Relaxed point defects in K5ScO4 (Pmmn)

Each is one defect in a periodic cell, named by the atoms that it adds and removes. Nearby atoms may have rearranged, and its site needn't be the most stable one. Unless it was free, the lattice is the bulk crystal's, which may come from another functional.

One O vacancy (K30O23Sc6), relaxed in r2SCAN:
59
Lattice="-8.0043 0 -6.1996 0 -8.3404 -6.1996 -8.0043 -16.6807 0" pbc="T T T"
O -10.002 -12.894 -12.145
K -14.256 -22.928 -11.489
Sc -10.005 -14.589 -11.062
K -12.187 -20.2 -10.812
K -7.919 -11.994 -10.755
K -12.13 -17.121 -10.744
K -7.915 -8.858 -10.742
O -11.697 -14.574 -9.989
O -8.303 -14.605 -10.004
O -8.402 -6.273 -9.95
O -12.338 -18.711 -8.556
O -7.739 -10.457 -8.555
O -4.332 -10.46 -8.565
K -8.083 -16.177 -7.822
K -11.921 -16.141 -7.792
K -11.931 -13.025 -7.796
K -8.145 -13.035 -7.831
K -8.103 -7.855 -7.789
K -8.083 -4.687 -7.785
K -11.96 -21.251 -7.679
K -3.952 -7.943 -7.671
Sc -14.057 -18.711 -7.51
Sc -6.033 -10.486 -7.502
K -10.011 -18.751 -7.247
K -10.02 -10.427 -7.226
O -14.084 -16.994 -6.467
O -6.009 -12.206 -6.462
O -5.989 -17.089 -6.434
O -6.045 -8.832 -6.356
O -6.032 -3.682 -6.359
O -9.998 -16.279 -5.958
O -10.04 -21.252 -5.913
O -10.018 -12.904 -5.938
O -2.028 -8.006 -5.896
O -10.028 -7.949 -5.945
K -5.95 -14.606 -5.206
K -6.048 -6.281 -5.154
Sc -9.864 -14.596 -4.946
Sc -2.062 -6.288 -4.841
K -12.182 -17.341 -4.638
K -7.851 -17.229 -4.582
K -7.841 -11.975 -4.592
K -4.12 -12.012 -4.584
K -7.949 -8.856 -4.563
K -7.957 -20.368 -4.54
K -4.16 -8.885 -4.521
K -4.165 -3.734 -4.502
O -8.22 -14.593 -3.902
O -3.781 -6.295 -3.802
O -7.738 -18.767 -2.388
O -4.313 -10.469 -2.364
O -7.723 -10.415 -2.388
K -8.234 -16.183 -1.649
K -8.198 -13 -1.645
K -3.884 -7.864 -1.609
K -3.868 -4.714 -1.595
Sc -6.025 -10.442 -1.319
K -2.008 -2.118 -1.031
O -6.074 -12.136 -0.237
